Relaxed surfaces of Sr3Ca5Mn8O24 (Pm)

Miller indices refer to the conventional cell with roughly a = 5.3 Å, b = 15.0 Å, c = 5.3 Å, beta = 90.0°. A slab's termination, or an adsorbate's site, needn't be the most stable one. Unless it was free, the lattice is the bulk crystal's, which may come from another functional.

A (010) slab (5 Ca, 8 Mn, 24 O and 3 Sr atoms), relaxed in r2SCAN with the first 18 atoms held:
40
Lattice="5.3052 0 0 0.0009 5.2924 0 0 0 28.6412" pbc="T T F"
Mn 1.326 0.004 11.569
Mn 3.978 2.655 11.569
O 2.785 1.194 11.729
O 2.461 3.789 11.81
O 1.094 0.081 13.45
Ca 1.351 2.501 13.45
O 4.303 2.634 13.45
Sr 3.959 5.202 13.45
O 2.461 3.789 15.09
O 2.785 1.194 15.171
Mn 1.326 0.004 15.331
Mn 3.978 2.655 15.332
O 0.152 1.486 15.572
O 5.136 4.138 15.565
Ca 3.998 0.147 17.203
O 3.667 2.641 17.178
Ca 1.318 2.783 17.175
O 1.646 5.228 17.175
O 2.766 1.193 7.686
O 2.55 3.841 7.653
Mn 1.389 0.078 7.973
Mn 3.918 2.735 7.967
O 0.122 1.393 8.098
O 5.198 4.042 8.077
Ca 4.029 0.146 9.575
Ca 1.281 2.781 9.598
O 3.609 2.6 9.719
O 1.703 5.185 9.723
O 0.161 1.488 11.302
O 5.125 4.141 11.309
O 0.144 1.477 18.883
O 5.169 4.125 18.907
Mn 1.343 0.012 19.072
Mn 3.968 2.663 19.072
O 2.791 1.202 19.179
O 2.525 3.852 19.204
Sr 1.31 2.605 20.846
Sr 3.995 5.255 20.851
O 1.218 0.019 20.97
O 4.092 2.648 20.971

A (010) slab (5 Ca, 8 Mn, 24 O and 3 Sr atoms), relaxed in r2SCAN with the first 16 atoms held:
40
Lattice="5.3052 0 0 0.0009 5.2924 0 0 0 28.7853" pbc="T T F"
O 2.461 3.789 13.093
O 2.785 1.194 13.174
Mn 1.326 0.004 13.334
Mn 3.978 2.655 13.334
O 0.152 1.486 13.574
O 5.136 4.138 13.568
Ca 3.998 0.147 15.205
O 3.667 2.641 15.181
Ca 1.318 2.783 15.178
O 1.646 5.228 15.177
O 0.127 1.456 16.802
O 5.188 4.103 16.828
Mn 1.339 0.016 17.025
Mn 3.973 2.668 17.026
O 2.776 1.217 17.174
O 2.541 3.865 17.203
O 3.762 2.642 7.67
O 1.544 5.208 7.675
Ca 3.902 0.097 7.908
Ca 1.409 2.75 7.945
O 0.125 1.448 9.33
O 5.153 4.107 9.354
Mn 3.98 2.647 9.51
Mn 1.317 5.286 9.512
O 2.77 1.193 9.653
O 2.479 3.794 9.754
O 1.115 0.079 11.459
Ca 1.338 2.503 11.5
O 4.277 2.625 11.462
Sr 3.959 5.206 11.47
O 1.153 0.025 18.945
O 4.159 2.646 18.946
Sr 1.353 2.624 19.065
Sr 3.958 5.269 19.063
Mn 1.304 5.26 20.75
O 2.665 1.334 20.791
Mn 4.008 2.61 20.75
O 2.649 3.98 20.783
O 0.008 3.982 20.946
O 0.002 1.336 20.959

A (100) slab (10 Ca, 16 Mn, 48 O and 6 Sr atoms), relaxed in r2SCAN with the first 32 atoms held:
80
Lattice="5.2924 0 0 0 14.9818 0 0 0 25.7662" pbc="T T F"
O 2.651 3.763 11.24
O 2.651 11.219 11.24
Sr 0.05 0 11.539
Mn 2.624 1.918 11.546
Sr 0.09 7.491 11.531
Mn 2.624 13.064 11.546
Ca 5.145 3.738 11.572
Mn 2.636 5.609 11.551
Mn 2.636 9.373 11.551
Ca 5.145 11.244 11.572
O 2.648 0 11.755
O 2.657 7.491 11.876
O 1.153 5.376 12.709
O 1.153 9.606 12.709
O 1.188 2.115 12.761
O 1.188 12.867 12.761
O 3.836 2.142 13.005
O 3.806 5.369 13.03
O 3.806 9.613 13.03
O 3.836 12.84 13.005
O 5.267 0 14.009
O 5.21 7.491 13.973
Sr 2.698 0 14.22
Mn 5.275 1.918 14.218
Ca 2.508 3.766 14.196
Mn 5.287 5.61 14.204
Ca 2.79 7.491 14.229
Mn 5.287 9.372 14.204
Ca 2.508 11.216 14.196
Mn 5.275 13.064 14.218
O 0.063 3.767 14.523
O 0.063 11.215 14.523
O 3.737 2.073 7.873
O 3.681 5.55 7.922
O 3.681 9.432 7.922
O 3.737 12.909 7.873
Sr 2.609 0 8.642
O 5.261 0 8.689
O 0.037 7.491 8.681
Ca 2.615 7.491 8.755
Mn 5.063 1.913 8.942
Mn 5.058 5.634 8.939
Mn 5.058 9.347 8.939
Mn 5.063 13.069 8.942
O 0.161 3.777 8.973
Ca 2.535 3.786 8.951
O 0.161 11.205 8.973
Ca 2.535 11.196 8.951
O 1.528 1.762 10.031
O 1.581 5.816 10.013
O 1.581 9.166 10.013
O 1.528 13.22 10.031
O 4.188 1.843 10.47
O 4.213 5.676 10.487
O 4.213 9.306 10.487
O 4.188 13.139 10.47
O 1.598 5.786 15.22
O 1.598 9.196 15.22
O 1.542 1.82 15.291
O 1.542 13.162 15.291
O 4.186 1.76 15.734
O 4.205 5.763 15.732
O 4.205 9.219 15.732
O 4.186 13.222 15.734
O 2.811 3.76 16.703
O 2.811 11.222 16.703
Mn 2.431 1.904 16.806
Ca 5.19 3.744 16.804
Mn 2.444 5.619 16.769
Mn 2.444 9.362 16.769
Ca 5.19 11.238 16.804
Mn 2.431 13.078 16.806
O 2.638 0 17.075
Sr 5.276 0 17.117
O 2.662 7.491 17.106
Sr 5.278 7.491 17.148
O 1.117 5.43 17.839
O 1.117 9.551 17.839
O 1.117 2.068 17.891
O 1.117 12.914 17.891

A (141) slab (20 Ca, 32 Mn, 96 O and 12 Sr atoms), relaxed in r2SCAN with the first 64 atoms held:
160
Lattice="7.4943 0 0 -0.0362 21.1904 0 0 0 25.8083" pbc="T T F"
O 6.559 13.9 11.243
O 6.589 3.261 11.286
Ca 2.953 0.727 11.525
Ca 6.673 0.717 11.496
Mn 0.978 3.276 11.55
Mn 4.716 3.289 11.538
Ca 2.935 11.312 11.515
Ca 6.654 11.341 11.525
Sr 2.799 5.921 11.618
Sr 6.528 5.937 11.602
O 6.581 8.417 11.625
Mn 0.959 8.65 11.601
Mn 4.716 8.638 11.614
O 2.833 8.902 11.629
Mn 0.942 13.899 11.575
Mn 4.692 13.901 11.572
Sr 6.477 16.516 11.618
O 6.554 18.962 11.607
Mn 0.936 19.211 11.585
Mn 4.68 19.208 11.587
O 2.803 19.54 11.586
Ca 2.723 16.466 11.669
O 2.843 3.265 11.771
O 2.815 13.878 11.822
O 4.892 1.795 12.715
O 4.913 12.407 12.727
O 4.418 17.716 12.738
O 0.706 20.664 12.742
O 0.835 4.741 12.798
O 4.547 7.19 12.811
O 0.724 10.094 12.767
O 0.832 15.382 12.752
O 0.809 2.079 12.998
O 4.846 4.528 13.011
O 1.136 7.473 13.095
O 4.875 9.752 13.114
O 0.68 12.747 13.067
O 4.907 15.058 13.076
O 1.157 18.056 13.079
O 4.857 20.317 13.084
O 2.851 0.612 13.935
O 2.821 11.25 13.892
Ca 2.898 19.257 14.145
Mn 0.978 0.639 14.187
Mn 4.734 0.627 14.199
Ca 2.916 8.691 14.174
Ca 6.691 8.662 14.164
Mn 4.698 11.249 14.224
Mn 0.954 11.251 14.221
Mn 0.942 16.558 14.236
Mn 4.692 16.562 14.234
O 6.559 16.891 14.235
Ca 6.673 19.268 14.174
Sr 2.79 3.287 14.251
Sr 6.556 3.272 14.267
O 2.843 5.767 14.274
Mn 0.978 5.989 14.263
Mn 4.716 6 14.25
O 6.589 6.252 14.278
Ca 6.479 13.816 14.318
Sr 2.739 13.866 14.267
O 2.815 16.312 14.256
O 6.599 0.616 14.42
O 6.572 11.229 14.47
O 0.918 7.387 7.807
O 4.75 4.315 7.904
O 4.753 9.843 7.874
O 0.771 18.048 7.921
O 4.848 20.309 7.95
O 1.019 2.267 7.953
O 0.989 12.901 7.981
O 4.728 14.95 7.96
O 2.794 16.531 8.644
O 2.847 5.897 8.69
O 2.838 0.56 8.825
Ca 2.853 3.318 8.85
Sr 2.794 8.633 8.826
Sr 2.756 19.21 8.799
O 6.576 0.905 8.919
Ca 6.613 3.312 8.903
Mn 4.689 5.683 8.941
O 6.584 5.873 8.918
Sr 6.544 8.564 8.886
O 2.804 11.216 8.856
O 6.558 11.481 8.93
Ca 6.585 13.936 8.901
Ca 2.835 13.96 8.867
Mn 4.777 0.471 9.002
Mn 0.998 0.881 8.98
Mn 0.983 6.118 8.955
Mn 4.724 11.128 9.011
Mn 0.978 11.525 9.017
Mn 4.632 16.323 9.001
O 6.54 16.477 9.028
Mn 0.944 16.726 9.005
Ca 6.502 19.093 9.017
O 4.529 2.21 10.032
O 1.101 4.378 10.035
O 4.505 12.834 10.047
O 4.592 18.104 10.039
O 0.739 20.294 10.015
O 4.605 7.488 10.087
O 0.843 9.758 10.064
O 1.113 14.987 10.052
O 1.049 7.106 10.442
O 1.118 1.693 10.544
O 4.602 4.816 10.468
O 4.835 10.218 10.545
O 4.443 15.467 10.54
O 1.12 17.637 10.523
O 1.088 12.314 10.593
O 4.838 20.803 10.556
O 4.59 7.581 15.243
O 4.538 18.137 15.216
O 0.856 4.462 15.342
O 1.139 9.668 15.256
O 4.634 12.808 15.319
O 0.699 14.994 15.275
O 1.107 20.253 15.258
O 4.63 2.164 15.381
O 1.09 1.784 15.713
O 4.542 20.72 15.739
O 4.84 4.897 15.77
O 1.104 7.048 15.801
O 4.477 10.178 15.766
O 1.132 12.341 15.769
O 4.857 15.476 15.759
O 1.093 17.601 15.78
O 6.578 19.136 16.702
Ca 6.646 6.042 16.815
Mn 4.697 8.393 16.796
O 6.601 8.608 16.753
Mn 1.024 8.785 16.794
Mn 4.644 13.732 16.841
Mn 0.899 14.169 16.835
Ca 6.622 16.627 16.784
Mn 4.677 18.956 16.763
Mn 0.988 19.334 16.778
Mn 4.711 3.158 16.869
Mn 0.957 3.612 16.88
Ca 2.903 5.965 16.888
O 2.828 14.128 16.929
Ca 2.883 16.553 16.878
Sr 6.575 0.649 16.955
O 6.627 3.282 17.012
O 2.865 3.487 17.004
Ca 2.793 11.21 16.973
Sr 6.533 11.243 17.002
O 6.577 13.796 17.004
Sr 2.831 0.651 17.053
O 2.86 8.563 17.113
O 2.837 19.134 17.095
O 4.795 7.01 17.816
O 0.902 15.55 17.843
O 4.772 17.584 17.799
O 0.952 4.991 17.892
O 0.987 10.109 17.9
O 4.528 12.405 17.927
O 0.883 20.6 17.938
O 4.698 1.895 18.024

A (001) slab (10 Ca, 16 Mn, 48 O and 6 Sr atoms), relaxed in r2SCAN with the first 32 atoms held:
80
Lattice="5.3052 0 0 0 14.9818 0 0 0 25.7469" pbc="T T F"
Ca 3.998 3.738 11.418
Ca 3.998 11.244 11.418
O 1.129 0 11.541
Mn 1.338 1.918 11.549
O 1.093 7.491 11.484
Mn 1.338 13.064 11.549
Sr 3.965 0 11.616
O 1.644 3.767 11.63
Mn 1.325 5.61 11.561
Mn 1.325 9.372 11.561
O 1.644 11.215 11.63
Sr 3.957 7.491 11.656
O 5.134 5.376 12.72
O 5.134 9.606 12.72
O 5.187 2.115 12.755
O 5.187 12.867 12.755
O 2.539 1.741 12.992
O 2.539 13.241 12.992
O 2.459 5.851 13.069
O 2.459 9.131 13.069
Ca 1.316 3.766 14.075
Ca 1.316 11.216 14.075
O 4.181 0 14.214
Mn 3.972 1.918 14.19
O 3.666 3.763 14.217
Mn 3.976 5.609 14.202
O 4.301 7.491 14.223
Mn 3.976 9.373 14.202
O 3.666 11.219 14.217
Mn 3.972 13.064 14.19
Sr 1.34 0 14.265
Ca 1.349 7.491 14.357
O 2.411 1.94 7.842
O 2.411 13.042 7.842
O 2.354 5.706 7.946
O 2.354 9.276 7.946
O 4.075 0 8.804
O 4.004 3.775 8.82
O 4.176 7.491 8.849
O 4.004 11.207 8.82
Sr 1.281 0 8.887
Mn 3.75 1.905 8.897
Ca 1.329 3.783 8.89
Mn 3.747 5.649 8.933
Mn 3.747 9.333 8.933
Ca 1.329 11.198 8.89
Mn 3.75 13.077 8.897
Ca 1.232 7.491 9.038
O 0.243 5.479 10.039
O 0.243 9.503 10.039
O 0.219 2.056 10.052
O 0.219 12.925 10.052
O 2.873 1.843 10.429
O 2.873 13.138 10.429
O 2.897 5.663 10.484
O 2.897 9.318 10.484
O 0.256 5.406 15.248
O 0.256 9.575 15.248
O 0.22 2.135 15.279
O 0.22 12.846 15.279
O 2.879 1.777 15.708
O 2.899 5.754 15.725
O 2.899 9.228 15.725
O 2.879 13.205 15.707
Ca 3.951 3.746 16.671
Ca 3.951 11.236 16.671
Mn 1.124 1.95 16.795
Mn 1.133 5.551 16.784
Mn 1.133 9.431 16.784
Mn 1.124 13.032 16.795
O 1.232 0 16.893
O 1.635 3.753 16.92
O 1.224 7.491 16.861
O 1.635 11.229 16.92
Sr 3.949 0 17.087
Sr 3.959 7.491 17.137
O 5.101 2.058 17.862
O 5.11 5.434 17.851
O 5.11 9.548 17.851
O 5.101 12.924 17.862

A (14-1) slab (20 Ca, 32 Mn, 96 O and 12 Sr atoms), relaxed in r2SCAN with the first 64 atoms held:
160
Lattice="7.493 0 0 0.0362 21.1923 0 0 0 25.8499" pbc="T T F"
O 2.799 7.219 11.289
O 2.814 17.857 11.275
Ca 2.709 4.719 11.53
Ca 6.442 4.68 11.53
Ca 2.727 15.305 11.52
O 2.785 1.631 11.63
Mn 0.917 1.989 11.612
Mn 4.66 1.992 11.611
O 6.533 2.315 11.627
Mn 0.91 7.256 11.569
Mn 4.674 7.262 11.562
Sr 2.856 9.91 11.628
Sr 6.58 9.897 11.64
O 2.806 12.376 11.623
Mn 0.936 12.624 11.626
Mn 4.666 12.617 11.632
Ca 6.46 15.305 11.559
Mn 0.941 17.874 11.598
Mn 4.691 17.872 11.601
O 6.555 12.898 11.669
Ca 2.946 20.464 11.669
Sr 6.621 20.469 11.664
O 6.544 7.265 11.81
O 6.559 17.854 11.959
O 4.848 0.551 12.824
O 1.192 3.417 12.791
O 4.494 5.792 12.753
O 1.076 8.704 12.833
O 1.21 14.043 12.821
O 4.451 16.379 12.762
O 1.185 19.356 12.777
O 4.843 11.188 12.852
O 1.087 6.036 12.998
O 4.52 8.518 13.019
O 1.128 16.66 13.039
O 4.473 19.124 13.008
O 0.677 0.828 13.105
O 4.45 3.135 13.079
O 0.757 11.432 13.096
O 4.468 13.756 13.104
O 6.537 4.569 13.938
O 6.551 15.207 13.924
Ca 2.686 2.03 14.179
Ca 6.446 2.069 14.179
Mn 0.918 4.612 14.211
Mn 4.648 4.606 14.218
Ca 2.704 12.655 14.208
Ca 6.464 12.655 14.169
Mn 0.935 15.222 14.25
Mn 4.678 15.223 14.247
Sr 2.825 7.247 14.289
Sr 6.594 7.26 14.277
O 6.544 9.726 14.272
Mn 0.91 9.967 14.281
Mn 4.674 9.974 14.275
O 2.799 10.247 14.318
Sr 2.866 17.819 14.313
Ca 6.683 17.814 14.318
O 6.559 20.173 14.279
Mn 0.941 20.534 14.26
Mn 4.691 20.531 14.261
O 2.814 20.857 14.277
O 2.788 4.615 14.459
O 2.803 15.204 14.608
O 0.975 11.366 7.826
O 0.862 0.847 7.927
O 4.715 3.091 7.947
O 4.633 8.284 7.922
O 4.621 13.823 7.892
O 0.871 6.231 7.98
O 0.918 16.879 7.974
O 4.626 18.921 7.954
O 6.54 9.864 8.698
O 6.547 20.452 8.722
Sr 6.593 12.616 8.848
O 6.588 15.194 8.824
Ca 6.545 17.919 8.816
Sr 2.837 1.902 8.905
O 6.587 4.483 8.897
O 2.835 4.802 8.879
Ca 2.783 7.265 8.917
Ca 6.541 7.312 8.872
O 2.804 9.851 8.941
Sr 2.843 12.537 8.914
Ca 2.782 17.933 8.945
Ca 6.603 2.018 8.984
Mn 4.665 4.43 9.015
Mn 0.905 4.844 9.006
Mn 4.694 9.655 8.959
Mn 0.907 10.097 8.972
Mn 4.669 15.108 9.027
Mn 0.913 15.509 9.02
O 2.84 15.483 8.975
Mn 4.712 20.287 9.004
O 2.8 20.479 9.021
Mn 0.893 20.708 9.017
O 4.851 0.886 10.075
O 1.054 3.095 10.081
O 4.871 6.17 10.051
O 0.793 8.36 10.06
O 4.796 11.457 10.112
O 1.051 13.747 10.092
O 4.936 16.806 10.09
O 0.751 18.942 10.071
O 0.806 0.45 10.514
O 4.786 8.783 10.482
O 0.828 11.087 10.455
O 4.77 19.427 10.539
O 4.491 3.573 10.568
O 0.785 5.679 10.557
O 4.564 14.192 10.554
O 0.774 16.305 10.585
O 4.874 0.879 15.281
O 0.752 3.041 15.289
O 4.871 11.527 15.299
O 0.737 13.644 15.287
O 4.891 16.788 15.332
O 1.028 18.978 15.318
O 4.767 6.133 15.41
O 1.035 8.443 15.366
O 4.814 3.489 15.742
O 0.787 5.76 15.724
O 0.748 16.361 15.736
O 0.723 0.392 15.799
O 4.547 8.863 15.787
O 0.766 11.031 15.812
O 4.846 14.138 15.792
O 4.508 19.439 15.796
O 2.772 1.897 16.714
O 2.811 12.551 16.714
Mn 4.683 1.728 16.805
Mn 0.865 2.117 16.806
Ca 2.749 10.031 16.83
Mn 4.709 12.378 16.827
Mn 0.914 12.768 16.818
Ca 2.746 20.622 16.823
Mn 4.677 7.133 16.895
Mn 0.936 7.597 16.907
Ca 6.481 9.957 16.917
Ca 2.842 15.226 16.922
Mn 4.682 17.695 16.858
Mn 0.949 18.131 16.866
Ca 6.486 20.489 16.886
Sr 2.815 4.621 16.974
O 2.757 7.249 17.03
O 6.521 7.47 17.037
O 2.75 17.723 16.961
O 6.509 18.047 17.045
Sr 6.554 4.622 17.082
Sr 6.58 15.228 17.146
O 6.509 1.94 17.155
O 6.561 12.569 17.199
O 4.576 0.359 17.843
O 0.949 8.978 17.913
O 4.597 10.999 17.854
O 1.105 14.094 17.909
O 0.988 19.512 17.874
O 0.987 3.384 17.964
O 4.689 5.868 18.049
O 4.623 16.376 17.961

A (011) slab (15 Ca, 24 Mn, 72 O and 9 Sr atoms, net moment 1.2 μB), relaxed in r2SCAN with the first 62 atoms held:
120
Lattice="5.3052 0 0 0.0009 15.8891 0 0 0 31.4306" pbc="T T F"
Sr 3.965 12.347 11.972
Ca 1.349 4.37 12.062
O 0.15 2.032 12.312
O 5.187 9.973 12.341
Mn 3.976 6.196 12.542
Mn 1.338 14.177 12.548
O 2.783 2.312 12.72
O 2.539 10.247 12.69
Ca 3.997 0.048 13.031
Ca 1.316 7.977 13.036
O 1.643 0.004 13.24
O 3.666 7.932 13.171
O 0.15 6.033 13.725
Mn 1.324 1.765 13.789
Mn 3.972 9.681 13.76
O 2.539 13.529 13.85
O 5.187 13.962 13.75
O 2.783 5.558 13.867
O 1.092 3.564 14.343
O 4.181 11.481 14.422
Sr 3.956 3.507 14.505
Sr 1.34 11.464 14.47
O 5.133 1.159 14.803
O 0.125 9.066 14.829
Mn 1.324 5.313 15.042
Mn 3.972 13.297 15.038
O 2.774 9.338 15.178
O 2.458 1.49 15.291
Ca 3.997 7.125 15.531
Ca 1.316 15.078 15.545
O 1.643 7.028 15.721
O 3.666 15.029 15.678
O 5.133 5.147 16.212
Mn 3.975 0.885 16.279
Mn 1.337 8.797 16.26
O 0.125 13.105 16.255
O 2.458 4.583 16.383
O 2.774 12.674 16.357
O 4.3 2.652 16.926
O 1.128 10.609 16.892
Sr 3.964 10.584 16.962
Ca 1.348 2.608 17.052
O 0.149 0.269 17.302
O 5.186 8.21 17.331
Mn 3.975 4.433 17.533
Mn 1.337 12.415 17.538
O 2.783 0.55 17.71
O 2.538 8.484 17.68
Ca 1.315 6.214 18.026
Ca 3.997 14.174 18.021
O 3.665 6.169 18.161
O 1.643 14.131 18.23
O 0.149 4.27 18.716
O 5.186 12.199 18.74
Mn 1.323 0.003 18.779
Mn 3.971 7.918 18.75
O 2.538 11.767 18.84
O 2.783 3.795 18.857
O 1.091 1.802 19.333
O 4.18 9.718 19.412
Sr 3.955 1.745 19.495
Sr 1.339 9.701 19.46
O 3.77 11.171 7.391
O 1.677 3.194 7.542
Mn 4.017 11.564 8.888
Mn 1.293 3.657 8.988
O 2.411 15.42 9.016
O 2.859 7.435 9.073
O 1.122 5.394 9.183
O 4.177 13.275 9.206
Sr 3.943 5.315 9.449
Sr 1.384 13.312 9.428
O 5.183 2.969 9.693
O 0.048 10.816 9.696
O 2.77 11.106 10.026
Mn 3.837 15.102 9.993
Mn 1.524 7.095 10.098
O 2.459 3.294 10.232
Ca 1.414 0.864 10.66
O 3.77 0.95 10.709
Ca 3.929 8.906 10.653
O 1.535 8.772 10.756
O 5.052 6.873 11.105
O 0.176 14.816 11.158
Mn 4.007 2.624 11.3
Mn 1.313 10.567 11.254
O 2.398 6.297 11.432
O 2.761 14.381 11.441
O 1.12 12.346 11.803
O 4.295 4.436 11.866
O 0.199 7.317 19.742
O 5.071 15.307 19.722
Mn 1.357 3.538 20.065
Mn 3.946 11.497 20.062
O 2.901 7.533 20.241
O 2.348 15.553 20.325
Ca 4.014 5.371 20.482
Ca 1.308 13.326 20.514
O 1.714 5.258 20.785
O 3.615 13.25 20.77
O 5.056 3.419 21.125
O 0.236 11.373 21.14
Mn 1.218 7.065 21.175
Mn 4.088 15.037 21.178
O 2.348 2.778 21.403
O 2.917 10.815 21.404
O 4.102 0.827 21.891
O 1.273 8.738 21.918
Ca 1.16 0.829 22.049
Sr 4.053 8.723 22.17
O 0 6.445 22.278
O 0.04 14.463 22.256
Mn 4.099 2.741 22.518
Mn 1.225 10.755 22.528
Ca 4.105 12.375 22.949
Ca 1.222 4.367 22.951
O 3.52 4.161 23.285
O 1.797 12.2 23.257
O 0.219 2.398 23.475
O 5.145 10.437 23.54

A (011) slab (15 Ca, 24 Mn, 72 O and 9 Sr atoms, net moment 0.1 μB), relaxed in r2SCAN with the first 62 atoms held:
120
Lattice="5.3052 0 0 0.0009 15.8891 0 0 0 31.4306" pbc="T T F"
Sr 3.965 12.347 11.972
Ca 1.349 4.37 12.062
O 0.15 2.032 12.312
O 5.187 9.973 12.341
Mn 3.976 6.196 12.542
Mn 1.338 14.177 12.548
O 2.783 2.312 12.72
O 2.539 10.247 12.69
Ca 3.997 0.048 13.031
Ca 1.316 7.977 13.036
O 1.643 0.004 13.24
O 3.666 7.932 13.171
O 0.15 6.033 13.725
Mn 1.324 1.765 13.789
Mn 3.972 9.681 13.76
O 2.539 13.529 13.85
O 5.187 13.962 13.75
O 2.783 5.558 13.867
O 1.092 3.564 14.343
O 4.181 11.481 14.422
Sr 3.956 3.507 14.505
Sr 1.34 11.464 14.47
O 5.133 1.159 14.803
O 0.125 9.066 14.829
Mn 1.324 5.313 15.042
Mn 3.972 13.297 15.038
O 2.774 9.338 15.178
O 2.458 1.49 15.291
Ca 3.997 7.125 15.531
Ca 1.316 15.078 15.545
O 1.643 7.028 15.721
O 3.666 15.029 15.678
O 5.133 5.147 16.212
Mn 3.975 0.885 16.279
Mn 1.337 8.797 16.26
O 0.125 13.105 16.255
O 2.458 4.583 16.383
O 2.774 12.674 16.357
O 4.3 2.652 16.926
O 1.128 10.609 16.892
Sr 3.964 10.584 16.962
Ca 1.348 2.608 17.052
O 0.149 0.269 17.302
O 5.186 8.21 17.331
Mn 3.975 4.433 17.533
Mn 1.337 12.415 17.538
O 2.783 0.55 17.71
O 2.538 8.484 17.68
Ca 1.315 6.214 18.026
Ca 3.997 14.174 18.021
O 3.665 6.169 18.161
O 1.643 14.131 18.23
O 0.149 4.27 18.716
O 5.186 12.199 18.74
Mn 1.323 0.003 18.779
Mn 3.971 7.918 18.75
O 2.538 11.767 18.84
O 2.783 3.795 18.857
O 1.091 1.802 19.333
O 4.18 9.718 19.412
Sr 3.955 1.745 19.495
Sr 1.339 9.701 19.46
O 3.818 11.11 7.449
O 1.632 3.101 7.57
Mn 4.024 11.534 8.942
Mn 1.274 3.605 9.009
O 2.414 15.41 9.019
O 2.881 7.441 9.062
O 1.103 5.323 9.16
O 4.17 13.25 9.216
Sr 3.913 5.335 9.462
Sr 1.382 13.307 9.45
O 5.172 2.905 9.741
O 0.065 10.825 9.774
Mn 1.469 7.101 10.043
Mn 3.833 15.101 10.003
O 2.748 11.119 10.063
O 2.472 3.278 10.249
Ca 3.908 8.818 10.641
Ca 1.408 0.869 10.654
O 3.755 0.934 10.736
O 1.542 8.825 10.772
O 5.091 6.857 11.129
O 0.177 14.814 11.155
Mn 4.006 2.624 11.313
Mn 1.31 10.539 11.285
O 2.763 14.373 11.44
O 2.489 6.266 11.45
O 1.123 12.355 11.843
O 4.321 4.401 11.888
O 0.198 7.319 19.743
O 5.071 15.308 19.724
Mn 1.358 3.54 20.057
Mn 3.945 11.496 20.058
O 2.9 7.535 20.242
O 2.348 15.552 20.326
Ca 4.014 5.37 20.473
Ca 1.308 13.325 20.511
O 1.715 5.259 20.785
O 3.615 13.25 20.77
O 5.055 3.42 21.128
O 0.236 11.374 21.142
Mn 1.218 7.063 21.175
Mn 4.088 15.036 21.177
O 2.348 2.78 21.401
O 2.917 10.814 21.404
O 4.1 0.828 21.892
O 1.273 8.739 21.92
Ca 1.162 0.831 22.042
Sr 4.052 8.72 22.168
O 0 6.443 22.28
O 0.039 14.462 22.257
Mn 4.101 2.737 22.519
Mn 1.224 10.75 22.528
Ca 1.223 4.364 22.944
Ca 4.104 12.372 22.945
O 3.515 4.147 23.295
O 1.798 12.192 23.26
O 0.219 2.395 23.473
O 5.144 10.434 23.539
